Relaxed point defects in AlSc2Cu3O6 (P6322)

Each is one defect in a periodic cell, named by the atoms that it adds and removes. Nearby atoms may have rearranged, and its site needn't be the most stable one. Unless it was free, the lattice is the bulk crystal's, which may come from another functional.

Sc in place of one O atom (Al8Cu24O47Sc17, charge -4, atomic moments summing to 0.7 μB), loosely relaxed in r2SCAN:
96
Lattice="10.7284 0 0 5.3642 9.291 0 0 0 11.2928" pbc="T T T"
Cu 3.94 2.831 0.046
Cu 9.597 2.912 0.014
Cu 14.314 6.23 0.035
Cu 8.566 6.506 0.015
Cu 9.46 0.178 0.071
Cu 2.969 0.424 0.062
Cu 6.25 1.621 0.056
Cu 6.144 4.59 0.075
Cu 6.202 8.2 0.068
Cu 0.761 1.268 0.577
O 11.839 4.267 1.829
O 11.813 7.754 1.842
O 6.192 1.582 1.881
O 9.002 3.048 1.935
O 3.838 3.114 1.9
O 6.235 4.428 1.9
O 8.71 6.22 1.873
O 14.251 6.216 1.876
O 6.435 7.519 1.901
O 8.993 8.966 1.88
O 14.136 9.075 1.891
Sc 10.759 6.048 2.341
Sc 2.741 1.42 2.578
Sc 5.364 9.167 2.611
Sc 8.075 1.453 2.839
Al 10.751 2.988 2.781
Al 5.411 3.006 2.892
Sc 8.086 4.567 2.932
Sc 5.383 6.114 2.866
Al 8.059 7.647 2.894
Al 13.409 7.667 2.861
Sc 10.722 9.153 2.931
Sc 2.718 4.537 3.026
O 10.046 4.484 3.745
O 9.99 1.542 3.775
O 4.548 1.587 3.849
O 1.679 2.852 3.763
O 12.551 6.24 3.772
O 9.73 7.542 3.817
O 7.221 9.127 3.778
O 7.017 2.996 3.897
O 4.622 4.428 3.917
O 7.22 6.236 3.932
O 15.067 7.667 3.859
O 12.598 9.076 3.908
Cu 1.75 0.053 5.624
Cu 9.872 1.433 5.63
Cu 1.787 2.862 5.574
Cu 10.004 4.746 5.574
Cu 12.382 6.301 5.582
Cu 9.849 7.582 5.625
Cu 7.237 0.007 5.703
Cu 4.414 1.623 5.675
Cu 7.05 3.004 5.714
Cu 4.685 4.621 5.712
Cu 7.079 6.212 5.72
Cu 4.49 7.773 5.699
O 1.921 3.037 7.378
O 9.861 4.88 7.424
O 12.367 6.297 7.41
O 1.767 0.224 7.486
O 7.156 0.213 7.509
O 9.684 1.5 7.478
O 4.321 1.621 7.514
O 7.187 3.03 7.529
O 4.597 4.842 7.512
O 6.992 6.18 7.521
O 4.57 7.707 7.549
O 9.916 7.697 7.453
Sc 10.692 3.122 8.285
Sc 13.413 4.734 8.325
Al 10.731 6.268 8.404
Sc 7.997 7.832 8.373
Al 2.655 1.62 8.462
Al 8.034 1.594 8.494
Sc 5.347 3.156 8.537
Al 5.372 6.27 8.527
Sc 13.433 7.843 8.473
Sc 5.324 0.043 8.583
Sc 8.049 4.693 8.601
Sc 10.737 0.105 8.913
O 11.616 4.758 9.326
O 3.45 0.18 9.439
O 8.868 3.005 9.412
O 9.038 6.313 9.444
O 11.552 7.643 9.43
O 8.737 0.171 9.509
O 6.365 1.611 9.526
O 1.078 1.851 9.456
O 3.455 3.111 9.5
O 6.17 4.81 9.543
O 3.695 6.236 9.482
O 6.266 7.598 9.481
Cu 10.514 5.325 11.054
Sc 12.177 3.54 11.176
Cu 11.651 7.486 11.291

Sc in place of one Cu atom (Al8Cu23O48Sc17, charge +1, atomic moments summing to 0.7 μB), loosely relaxed in r2SCAN:
96
Lattice="10.7284 0 0 5.3642 9.291 0 0 0 11.2928" pbc="T T T"
Cu 6.367 1.668 0.003
Cu 11.478 1.928 0.022
Cu 3.58 3.008 0.028
Cu 8.997 3.003 0.006
Cu 11.535 4.644 0.005
O 6.21 1.708 1.823
O 9.104 3.101 1.832
O 6.186 4.546 1.82
O 11.55 4.535 1.833
O 8.883 6.347 1.814
O 14.251 6.343 1.82
O 11.782 7.748 1.81
O 6.423 7.783 1.781
O 8.853 9.222 1.796
O 14.234 9.194 1.83
O 11.588 1.693 1.851
O 3.723 3.101 1.86
Sc 5.383 0.021 2.761
Sc 10.725 0.024 2.811
Al 5.38 3.119 2.825
Al 10.734 3.124 2.85
Sc 8.058 4.663 2.789
Sc 13.421 4.672 2.796
Sc 5.37 6.21 2.849
Sc 10.738 6.215 2.842
Al 8.062 7.753 2.833
Al 13.417 7.763 2.82
Sc 8.053 1.569 2.867
Sc 2.702 1.593 2.974
O 4.592 1.675 3.832
O 9.928 1.689 3.831
O 7.022 3.136 3.819
O 12.371 3.147 3.848
O 4.549 4.539 3.816
O 9.9 4.542 3.819
O 7.24 6.338 3.797
O 12.605 6.336 3.811
O 9.702 7.788 3.793
O 15.063 7.769 3.809
O 7.222 9.159 3.819
O 12.575 9.177 3.809
Cu 7.121 3.028 5.648
Cu 4.56 4.645 5.644
Cu 9.926 4.638 5.649
Cu 7.112 6.259 5.623
Cu 12.487 6.258 5.641
Cu 4.439 7.669 5.634
Cu 9.828 7.701 5.624
Cu 12.577 9.289 5.641
Cu 4.476 1.592 5.662
Cu 9.812 1.622 5.659
Cu 12.469 3.037 5.675
Cu 7.238 9.285 5.651
O 1.866 0.125 7.481
O 7.223 0.109 7.474
O 4.342 1.512 7.49
O 9.708 1.524 7.485
O 1.872 2.944 7.502
O 7.241 2.95 7.477
O 4.544 4.745 7.473
O 9.923 4.739 7.478
O 7.013 6.152 7.45
O 12.388 6.154 7.471
O 4.562 7.599 7.461
O 9.946 7.607 7.455
Al 2.708 1.537 8.448
Al 5.371 6.165 8.445
Sc 8.07 7.697 8.364
Sc 13.421 7.718 8.435
Al 8.057 1.525 8.467
Sc 5.377 3.075 8.464
Sc 10.739 3.075 8.463
Sc 2.7 4.626 8.495
Sc 8.061 4.615 8.477
Al 10.745 6.169 8.463
Sc 5.366 9.262 8.471
Sc 10.753 9.268 8.5
O 9.092 6.179 9.435
O 6.208 7.59 9.443
O 3.511 0.081 9.493
O 8.876 0.097 9.46
O 1.076 1.487 9.533
O 6.421 1.533 9.473
O 3.522 2.945 9.48
O 8.884 2.946 9.473
O 11.558 4.746 9.472
O 6.195 4.754 9.458
O 3.74 6.183 9.46
O 11.571 7.587 9.458
Cu 8.847 0.004 11.292
Sc 2.633 0.076 11.285
Cu 6.172 4.649 11.286
Cu 3.642 6.281 11.286
Cu 8.93 6.28 11.266
Cu 6.198 7.405 11.274
Cu 11.734 7.621 11.279

Al in place of one O atom (Al9Cu24O47Sc16, charge +1), loosely relaxed in r2SCAN:
96
Lattice="10.7284 0 0 5.3642 9.291 0 0 0 11.2928" pbc="T T T"
Cu 9.155 2.899 0.031
Cu 3.745 2.968 0.008
Cu 3.639 6.287 0.017
Cu 3.292 0.126 0.06
Al 1.596 2.515 1.203
O 6.186 1.755 1.816
O 3.363 2.977 1.846
O 11.633 4.295 1.801
O 6.104 4.521 1.821
O 14.21 6.309 1.848
O 8.905 6.363 1.812
O 6.418 7.67 1.776
O 11.75 7.728 1.813
O 14.154 9.208 1.791
O 9.143 3.074 1.878
O 8.759 9.275 1.915
Sc 0.072 0.119 2.439
Sc 5.326 0.045 2.655
Sc 8.024 4.661 2.681
Al 8.021 7.759 2.812
Al 13.407 7.785 2.812
Sc 8.049 1.537 2.906
Al 5.439 3.112 2.89
Sc 13.433 4.707 2.946
Sc 5.359 6.266 2.884
Sc 10.699 6.268 2.892
Al 10.649 3.145 3.083
Sc 2.655 1.505 3.457
O 15.061 7.836 3.736
O 9.951 1.614 3.798
O 4.677 1.7 3.849
O 7.066 3.161 3.826
O 4.54 4.482 3.817
O 9.856 4.598 3.838
O 7.256 6.289 3.791
O 12.568 6.353 3.831
O 9.686 7.804 3.802
O 7.073 9.063 3.828
O 12.52 9.173 3.794
O 12.31 3.224 3.981
Cu 7.188 0.036 5.627
Cu 9.754 1.495 5.616
Cu 7.157 6.247 5.63
Cu 9.816 7.692 5.64
Cu 15.196 7.75 5.565
Cu 7.11 9.094 5.647
Cu 4.612 1.638 5.685
Cu 7.147 3.058 5.66
Cu 4.523 4.608 5.661
Cu 9.866 4.767 5.671
Cu 12.462 6.242 5.663
Cu 12.54 3.263 5.768
O 1.927 0.09 7.425
O 9.671 1.577 7.432
O 4.539 7.591 7.394
O 7.213 0.142 7.463
O 4.354 1.539 7.49
O 1.929 3.025 7.54
O 7.256 2.996 7.486
O 4.541 4.779 7.484
O 9.909 4.793 7.49
O 7.036 6.18 7.464
O 12.393 6.18 7.488
O 9.935 7.64 7.474
Sc 0.016 0.004 8.304
Sc 5.388 3.109 8.441
Al 5.38 6.206 8.442
Sc 13.429 7.758 8.427
Sc 5.376 0.008 8.526
Al 2.7 1.544 8.46
Al 8.062 1.556 8.465
Sc 10.747 3.091 8.462
Sc 8.069 4.651 8.517
Al 10.744 6.208 8.46
Sc 8.064 7.746 8.474
Sc 2.709 4.667 8.559
O 1.026 1.511 9.302
O 8.909 0.124 9.418
O 6.181 7.647 9.407
O 3.493 0.137 9.501
O 6.431 1.566 9.47
O 3.562 2.97 9.485
O 8.904 2.962 9.488
O 6.192 4.787 9.468
O 11.542 4.79 9.475
O 3.75 6.239 9.478
O 9.109 6.216 9.474
O 11.581 7.617 9.463
Cu 11.262 1.026 11.102
Cu 6.265 7.753 11.237
Cu 8.939 0.039 11.253
Cu 6.316 1.717 11.283
Cu 6.085 4.633 11.285
Cu 11.448 4.688 11.287
Cu 9.057 6.311 11.289
Cu 11.682 7.604 11.284

Al in place of one O atom (Al9Cu24O47Sc16, charge +3), loosely relaxed in r2SCAN:
96
Lattice="10.7284 0 0 5.3642 9.291 0 0 0 11.2928" pbc="T T T"
Cu 3.419 0.045 0.036
Cu 9.027 3.013 0.019
Cu 14.301 6.192 0.028
Cu 0.806 1.165 0.08
Al 1.776 3.041 0.912
O 6.147 1.705 1.802
O 3.407 3.109 1.788
O 11.631 4.41 1.804
O 6.16 4.466 1.805
O 8.847 6.327 1.815
O 6.374 7.749 1.804
O 11.753 7.742 1.807
O 14.246 9.134 1.806
O 9.13 3.136 1.855
O 14.146 6.227 1.868
O 8.834 9.209 1.879
Sc 8.043 1.539 2.743
Sc 5.344 6.167 2.71
Sc 8.011 4.672 2.836
Sc 10.682 6.258 2.816
Al 8.018 7.737 2.81
Al 13.381 7.732 2.805
Sc 10.744 9.288 2.783
Al 5.448 3.089 2.88
Sc 16.029 9.183 2.895
Al 10.593 3.191 3.014
Sc 2.745 1.457 3.106
Sc 13.419 4.703 3.165
O 9.947 1.647 3.749
O 4.596 1.704 3.826
O 12.269 3.029 3.818
O 7.067 3.077 3.81
O 4.589 4.476 3.813
O 9.881 4.613 3.847
O 7.177 6.317 3.787
O 15.028 7.674 3.8
O 9.677 7.76 3.799
O 7.159 9.122 3.838
O 12.6 9.187 3.78
O 12.511 6.373 3.85
Cu 7.244 0.011 5.628
Cu 9.822 1.585 5.615
Cu 7.166 3.018 5.643
Cu 4.627 4.648 5.649
Cu 7.087 6.262 5.633
Cu 4.424 7.631 5.64
Cu 9.804 7.671 5.637
Cu 4.467 1.632 5.666
Cu 12.4 2.931 5.675
Cu 9.896 4.719 5.684
Cu 12.428 6.333 5.678
Cu 7.202 9.276 5.667
O 9.699 1.567 7.445
O 1.888 0.124 7.476
O 7.238 0.13 7.465
O 4.326 1.543 7.478
O 1.867 2.966 7.494
O 7.256 2.982 7.464
O 4.552 4.788 7.464
O 9.921 4.775 7.497
O 7.017 6.203 7.47
O 12.382 6.212 7.488
O 4.538 7.607 7.466
O 9.912 7.629 7.465
Sc 0.01 0.01 8.406
Sc 5.385 3.103 8.409
Sc 2.698 4.658 8.443
Sc 5.372 0.009 8.466
Al 2.684 1.543 8.498
Al 8.062 1.557 8.462
Sc 10.735 3.083 8.504
Sc 8.061 4.652 8.464
Al 5.37 6.203 8.477
Al 10.732 6.211 8.454
Sc 8.057 7.749 8.475
Sc 13.425 7.755 8.483
O 3.51 0.135 9.499
O 8.9 0.142 9.465
O 1.021 1.516 9.478
O 6.413 1.562 9.455
O 3.537 2.99 9.454
O 8.877 2.974 9.489
O 6.194 4.772 9.461
O 11.559 4.795 9.461
O 3.723 6.191 9.494
O 9.099 6.203 9.476
O 6.185 7.637 9.462
O 11.551 7.628 9.469
Cu 3.961 3.089 11.234
Cu 9.013 0.04 11.281
Cu 6.276 1.692 11.264
Cu 6.147 4.58 11.267
Cu 11.382 4.964 11.263
Cu 9.025 6.284 11.29
Cu 11.628 7.634 11.282
Cu 6.251 7.792 11.274

Al in place of one O atom (Al9Cu24O47Sc16, charge -1, atomic moments summing to 1.4 μB), loosely relaxed in r2SCAN:
96
Lattice="10.7284 0 0 5.3642 9.291 0 0 0 11.2928" pbc="T T T"
Cu 6.355 1.643 0.033
Cu 6.112 4.74 0.04
Cu 3.644 6.306 0.013
Cu 9.017 6.324 0.045
Cu 11.738 7.652 0.036
Cu 2.963 0.316 0.068
Cu 9.619 2.603 0.06
Cu 3.533 2.994 0.055
Cu 11.53 4.607 0.053
Al 11.955 2.181 0.727
O 6.251 1.763 1.85
O 14.27 6.376 1.843
O 6.464 7.642 1.791
O 14.099 9.228 1.807
O 3.801 3.16 1.904
O 9.084 3.169 1.897
O 6.189 4.605 1.864
O 11.529 4.662 1.926
O 8.95 6.391 1.871
O 11.774 7.748 1.869
O 8.904 9.23 1.868
Sc 10.763 0.089 2.374
Sc 5.391 0.069 2.731
Sc 2.721 4.706 2.787
Sc 8.062 4.71 2.762
Al 8.073 7.803 2.816
Al 13.427 7.811 2.843
Sc 8.086 1.609 2.919
Al 5.416 3.172 2.857
Al 10.704 3.225 2.954
Sc 5.394 6.28 2.952
Sc 10.749 6.286 2.998
Sc 2.746 1.594 3.05
O 10.03 1.661 3.734
O 15.101 7.899 3.736
O 7.121 9.206 3.703
O 4.656 1.722 3.86
O 7.043 3.188 3.856
O 12.379 3.189 3.859
O 4.555 4.579 3.864
O 9.88 4.59 3.918
O 7.287 6.375 3.855
O 12.668 6.376 3.863
O 9.695 7.866 3.87
O 12.571 9.21 3.85
Cu 7.168 9.246 5.528
Cu 9.839 1.598 5.573
Cu 15.176 7.737 5.559
Cu 7.189 0.021 5.673
Cu 4.532 1.656 5.683
Cu 7.093 3.077 5.686
Cu 12.484 3.092 5.679
Cu 4.566 4.644 5.684
Cu 9.892 4.687 5.743
Cu 7.171 6.267 5.678
Cu 12.497 6.308 5.68
Cu 9.812 7.713 5.691
O 1.953 0.026 7.335
O 9.644 1.611 7.403
O 4.484 7.529 7.382
O 7.189 0.122 7.5
O 4.343 1.55 7.501
O 1.86 2.98 7.489
O 7.186 2.976 7.517
O 4.553 4.736 7.509
O 7.021 6.159 7.499
O 12.362 6.201 7.498
O 9.907 7.603 7.521
O 9.913 4.743 7.564
Sc 5.359 9.278 8.092
Al 2.678 1.513 8.413
Al 8.039 1.553 8.469
Sc 8.059 4.611 8.537
Sc 13.4 4.632 8.459
Al 5.356 6.178 8.454
Al 10.729 6.185 8.505
Sc 8.037 7.729 8.53
Sc 13.407 7.74 8.509
Sc 10.702 9.282 8.531
Sc 5.35 3.089 8.574
Sc 10.722 3.052 8.664
O 1.012 1.375 9.211
O 8.92 0.114 9.384
O 6.126 7.643 9.39
O 3.46 0.127 9.483
O 6.407 1.521 9.507
O 8.83 2.943 9.523
O 3.475 2.964 9.482
O 6.179 4.79 9.506
O 11.58 4.802 9.498
O 3.721 6.189 9.472
O 9.085 6.191 9.519
O 11.55 7.615 9.505
Cu 0.313 0.544 10.861
Cu 8.739 0.011 11.246
Cu 6.328 7.556 11.24

Al in place of one O atom (Al9Cu24O47Sc16, charge -3), loosely relaxed in r2SCAN:
96
Lattice="10.7284 0 0 5.3642 9.291 0 0 0 11.2928" pbc="T T T"
Cu 6.379 1.617 0.048
Cu 9.596 2.67 0.034
Cu 11.549 4.491 0.039
Cu 3.644 6.309 0.023
Cu 8.99 6.268 0.048
Cu 11.771 7.665 0.042
Cu 2.698 0.413 0.137
Cu 3.295 2.927 0.066
Cu 6.182 4.777 0.052
Al 11.811 2.147 0.68
O 6.509 7.609 1.8
O 9.023 9.136 1.824
O 14.124 9.218 1.817
O 6.257 1.739 1.865
O 3.865 3.244 1.89
O 9.051 3.172 1.923
O 6.252 4.6 1.877
O 8.97 6.343 1.879
O 14.296 6.374 1.857
O 11.812 7.754 1.879
O 11.597 4.681 1.955
Sc 0.077 0.092 2.363
Sc 2.774 1.592 2.728
Sc 5.412 0.054 2.807
Sc 2.749 4.692 2.845
Sc 8.098 4.692 2.835
Al 8.121 7.79 2.808
Sc 8.114 1.605 2.902
Al 5.435 3.171 2.86
Al 10.766 3.162 2.927
Sc 5.426 6.277 2.927
Sc 10.79 6.257 2.947
Al 13.46 7.805 2.85
O 7.198 9.234 3.645
O 15.133 7.884 3.749
O 10.023 1.646 3.773
O 4.614 1.724 3.836
O 12.453 3.134 3.848
O 7.046 3.159 3.872
O 4.62 4.592 3.886
O 9.948 4.554 3.928
O 7.31 6.385 3.873
O 12.696 6.388 3.876
O 9.727 7.819 3.886
O 12.613 9.201 3.869
Cu 7.22 9.285 5.476
Cu 9.803 1.622 5.601
Cu 15.174 7.73 5.568
Cu 7.215 0.019 5.686
Cu 4.476 1.672 5.663
Cu 1.778 3.067 5.67
Cu 7.065 3.055 5.693
Cu 4.61 4.65 5.699
Cu 7.163 6.293 5.684
Cu 12.504 6.346 5.683
Cu 9.81 7.691 5.702
Cu 9.944 4.644 5.752
O 1.948 0.024 7.298
O 9.612 1.645 7.428
O 4.454 7.536 7.39
O 7.172 0.131 7.508
O 4.331 1.569 7.491
O 1.823 2.982 7.488
O 7.132 2.978 7.515
O 4.556 4.751 7.517
O 7 6.181 7.497
O 12.351 6.253 7.49
O 9.885 7.607 7.53
O 9.912 4.744 7.574
Sc 10.709 0.016 8.037
Al 2.665 1.521 8.41
Sc 13.375 4.638 8.421
Sc 5.307 0.007 8.526
Al 8.007 1.571 8.471
Sc 8.044 4.62 8.488
Al 5.34 6.192 8.462
Al 10.717 6.2 8.505
Sc 5.318 3.108 8.637
Sc 8.017 7.755 8.566
Sc 13.391 7.755 8.556
Sc 10.711 3.066 8.818
O 0.993 1.345 9.178
O 8.901 0.138 9.383
O 3.446 2.989 9.448
O 6.102 7.653 9.378
O 3.454 0.131 9.475
O 6.379 1.519 9.519
O 8.742 2.973 9.513
O 6.179 4.813 9.511
O 11.603 4.87 9.473
O 3.709 6.191 9.478
O 9.063 6.19 9.516
O 11.523 7.641 9.512
Cu 10.993 0.47 10.817
Cu 6.356 7.539 11.242
Cu 8.71 0.035 11.253

Al in place of one O atom (Al9Cu24O47Sc16, charge +2, atomic moments summing to 0.7 μB), loosely relaxed in r2SCAN:
96
Lattice="10.7284 0 0 5.3642 9.291 0 0 0 11.2928" pbc="T T T"
Cu 3.41 0.037 0.027
Cu 9.034 3.002 0.018
Cu 14.283 6.16 0.039
Cu 0.823 1.224 0.163
Al 1.853 3.176 0.822
O 6.142 1.691 1.801
O 3.464 3.132 1.819
O 6.155 4.469 1.812
O 8.848 6.307 1.82
O 6.388 7.693 1.814
O 11.747 7.733 1.815
O 14.205 9.125 1.807
O 9.121 3.128 1.853
O 11.63 4.438 1.852
O 14.147 6.217 1.886
O 8.842 9.175 1.863
Sc 5.34 6.165 2.748
Sc 8.038 1.532 2.755
Sc 8.008 4.655 2.84
Sc 10.688 6.228 2.806
Al 8.018 7.721 2.816
Al 13.383 7.728 2.813
Sc 5.313 9.205 2.789
Sc 10.732 9.277 2.795
Al 5.411 3.083 2.862
Sc 2.715 1.458 3.014
Al 10.612 3.174 2.987
Sc 13.416 4.69 3.19
O 9.952 1.632 3.74
O 4.559 1.689 3.808
O 12.276 3.014 3.827
O 7.04 3.064 3.805
O 4.594 4.474 3.841
O 7.19 6.303 3.806
O 9.673 7.744 3.801
O 15.036 7.699 3.79
O 7.148 9.126 3.813
O 12.586 9.182 3.789
O 9.874 4.585 3.851
O 12.512 6.377 3.86
Cu 7.241 0.013 5.629
Cu 4.439 1.612 5.647
Cu 9.83 1.578 5.611
Cu 7.162 3.01 5.636
Cu 7.096 6.255 5.645
Cu 4.434 7.657 5.634
Cu 9.796 7.668 5.636
Cu 7.188 9.287 5.647
Cu 12.401 2.917 5.682
Cu 4.622 4.649 5.671
Cu 9.883 4.697 5.683
Cu 12.437 6.335 5.683
O 9.706 1.57 7.448
O 1.88 0.128 7.465
O 7.237 0.132 7.462
O 4.329 1.531 7.462
O 1.867 2.971 7.502
O 7.261 2.981 7.459
O 4.542 4.798 7.481
O 9.91 4.773 7.494
O 7.014 6.199 7.475
O 12.388 6.211 7.49
O 4.542 7.616 7.467
O 9.913 7.628 7.462
Sc 0.014 0.019 8.44
Sc 5.382 3.103 8.402
Al 10.731 6.212 8.448
Sc 5.372 0.009 8.466
Al 2.682 1.545 8.496
Al 8.064 1.556 8.457
Sc 10.746 3.084 8.526
Sc 2.691 4.652 8.489
Sc 8.06 4.652 8.47
Al 5.369 6.208 8.483
Sc 8.052 7.752 8.464
Sc 13.425 7.757 8.479
O 6.414 1.561 9.449
O 3.565 2.976 9.432
O 11.537 4.814 9.446
O 3.508 0.133 9.489
O 8.891 0.144 9.458
O 1.024 1.514 9.492
O 8.876 2.973 9.487
O 6.195 4.773 9.462
O 3.723 6.202 9.501
O 9.091 6.211 9.473
O 6.19 7.636 9.459
O 11.55 7.635 9.469
Cu 4.052 3.094 11.222
Cu 9.039 0.052 11.283
Cu 6.276 1.679 11.262
Cu 6.155 4.593 11.273
Cu 11.348 5.042 11.271
Cu 9.011 6.281 11.291
Cu 11.63 7.646 11.286
Cu 6.246 7.827 11.279

Al in place of one O atom (Al9Cu24O47Sc16, charge -2, atomic moments summing to 0.7 μB), loosely relaxed in r2SCAN:
96
Lattice="10.7284 0 0 5.3642 9.291 0 0 0 11.2928" pbc="T T T"
Cu 6.362 1.637 0.042
Cu 9.649 2.653 0.043
Cu 6.134 4.756 0.044
Cu 3.645 6.305 0.011
Cu 11.761 7.643 0.047
Cu 2.71 0.382 0.14
Cu 3.487 2.97 0.051
Cu 11.516 4.589 0.052
Cu 9.005 6.285 0.057
Al 11.887 2.183 0.7
O 14.284 6.374 1.844
O 6.494 7.613 1.792
O 14.118 9.231 1.802
O 6.256 1.752 1.86
O 3.826 3.187 1.885
O 9.05 3.18 1.914
O 6.215 4.601 1.871
O 11.561 4.698 1.944
O 8.97 6.367 1.885
O 11.8 7.749 1.882
O 8.991 9.173 1.858
Sc 0.068 0.098 2.331
Sc 5.415 0.059 2.773
Sc 2.733 4.703 2.812
Sc 8.076 4.705 2.801
Al 8.103 7.795 2.812
Al 13.453 7.812 2.843
Sc 2.771 1.579 2.898
Sc 8.107 1.613 2.914
Al 5.426 3.171 2.856
Al 10.733 3.207 2.92
Sc 5.411 6.285 2.938
Sc 10.771 6.278 3.003
O 10.041 1.659 3.735
O 15.125 7.901 3.731
O 7.155 9.221 3.665
O 12.418 3.159 3.845
O 4.636 1.727 3.852
O 7.042 3.175 3.867
O 4.581 4.581 3.866
O 9.915 4.57 3.926
O 7.298 6.384 3.867
O 12.696 6.383 3.873
O 9.712 7.847 3.895
O 12.607 9.208 3.863
Cu 7.189 9.272 5.496
Cu 9.845 1.614 5.575
Cu 15.176 7.743 5.553
Cu 7.204 0.014 5.683
Cu 4.506 1.666 5.679
Cu 7.073 3.072 5.69
Cu 12.495 3.07 5.668
Cu 4.58 4.635 5.686
Cu 7.17 6.275 5.682
Cu 12.504 6.33 5.684
Cu 9.814 7.7 5.712
Cu 9.919 4.656 5.751
O 1.955 0.016 7.312
O 9.626 1.625 7.405
O 4.462 7.529 7.376
O 7.174 0.124 7.508
O 4.338 1.553 7.503
O 1.848 2.978 7.483
O 7.154 2.975 7.516
O 4.548 4.735 7.509
O 7.009 6.167 7.498
O 12.352 6.221 7.496
O 9.894 7.601 7.54
O 9.91 4.739 7.573
Sc 16.081 9.288 8.056
Al 2.673 1.507 8.411
Sc 13.38 4.632 8.433
Al 8.022 1.561 8.467
Sc 8.047 4.616 8.513
Al 5.344 6.18 8.452
Al 10.72 6.187 8.51
Sc 13.396 7.746 8.528
Sc 5.334 3.094 8.6
Sc 8.023 7.742 8.564
Sc 10.679 9.283 8.554
Sc 10.706 3.051 8.746
O 1.003 1.361 9.177
O 8.913 0.125 9.38
O 6.104 7.642 9.374
O 3.455 0.122 9.498
O 6.392 1.52 9.516
O 3.451 2.967 9.475
O 8.773 2.96 9.517
O 6.171 4.796 9.505
O 11.588 4.827 9.488
O 3.711 6.185 9.468
O 9.072 6.183 9.527
O 11.541 7.62 9.517
Cu 11.024 0.535 10.826
Cu 8.734 0.019 11.242
Cu 6.326 7.56 11.235

Al in place of one Cu atom (Al9Cu23O48Sc16, charge +2), relaxed in r2SCAN:
96
Lattice="10.7284 0 0 5.3642 9.291 0 0 0 11.2928" pbc="T T T"
Cu 8.848 0 -0.001
Al 2.905 0.065 0.004
Cu 0.946 1.63 0.022
Cu 6.361 1.66 0.007
Cu 3.594 2.99 0.026
Cu 6.187 4.642 0.003
Cu 14.343 6.281 0.001
O 8.836 9.21 1.644
O 6.194 1.688 1.825
O 11.584 1.667 1.835
O 3.71 3.072 1.844
O 9.098 3.102 1.818
O 6.18 4.527 1.824
O 11.553 4.525 1.819
O 8.867 6.337 1.799
O 14.246 6.327 1.824
O 11.782 7.746 1.811
O 6.413 7.759 1.797
O 14.252 9.174 1.828
Sc 5.401 0.009 2.789
Sc 8.057 1.559 2.831
Al 5.371 3.099 2.829
Al 10.728 3.117 2.822
Sc 8.048 4.646 2.815
Sc 13.412 4.663 2.81
Sc 10.734 6.205 2.822
Al 8.043 7.727 2.815
Al 13.418 7.749 2.821
Sc 10.72 0.005 2.86
Sc 5.359 6.18 2.85
Sc 2.684 1.59 2.959
O 4.568 1.648 3.836
O 9.928 1.685 3.812
O 7.016 3.108 3.817
O 12.363 3.124 3.835
O 4.535 4.511 3.82
O 9.904 4.539 3.808
O 7.229 6.326 3.802
O 12.592 6.326 3.811
O 15.061 7.746 3.823
O 9.68 7.795 3.763
O 7.257 9.151 3.805
O 12.581 9.172 3.809
Cu 7.215 0 5.646
Cu 9.794 1.636 5.64
Cu 7.117 3.023 5.647
Cu 9.916 4.652 5.638
Cu 7.104 6.264 5.631
Cu 12.479 6.265 5.641
Cu 9.796 7.725 5.614
Cu 7.305 9.289 5.649
Cu 4.436 1.566 5.679
Cu 12.469 3.033 5.664
Cu 4.551 4.638 5.651
Cu 4.434 7.654 5.652
O 1.894 0.138 7.492
O 7.217 0.117 7.482
O 4.315 1.496 7.527
O 9.696 1.542 7.468
O 1.867 2.964 7.492
O 7.227 2.963 7.478
O 4.54 4.752 7.483
O 9.9 4.777 7.469
O 7 6.173 7.463
O 12.38 6.181 7.472
O 4.564 7.606 7.481
O 9.925 7.642 7.459
Sc 10.722 3.109 8.439
Sc 8.047 7.704 8.36
Sc 16.088 9.286 8.433
Al 8.054 1.541 8.471
Al 2.679 1.563 8.474
Sc 5.372 3.085 8.463
Sc 2.685 4.646 8.477
Sc 8.048 4.628 8.479
Al 5.364 6.175 8.473
Al 10.734 6.191 8.46
Sc 13.419 7.73 8.461
Sc 10.765 9.281 8.501
O 9.077 6.211 9.446
O 8.887 0.117 9.462
O 1.047 1.536 9.499
O 6.416 1.545 9.479
O 3.503 2.95 9.495
O 8.882 2.964 9.466
O 6.188 4.765 9.472
O 11.545 4.762 9.464
O 3.733 6.189 9.474
O 6.217 7.625 9.466
O 11.559 7.602 9.464
O 3.475 0.087 9.654
Cu 8.983 3.015 11.289
Cu 11.538 4.651 11.287
Cu 8.96 6.258 11.267
Cu 11.737 7.626 11.282
Cu 6.325 7.675 11.276
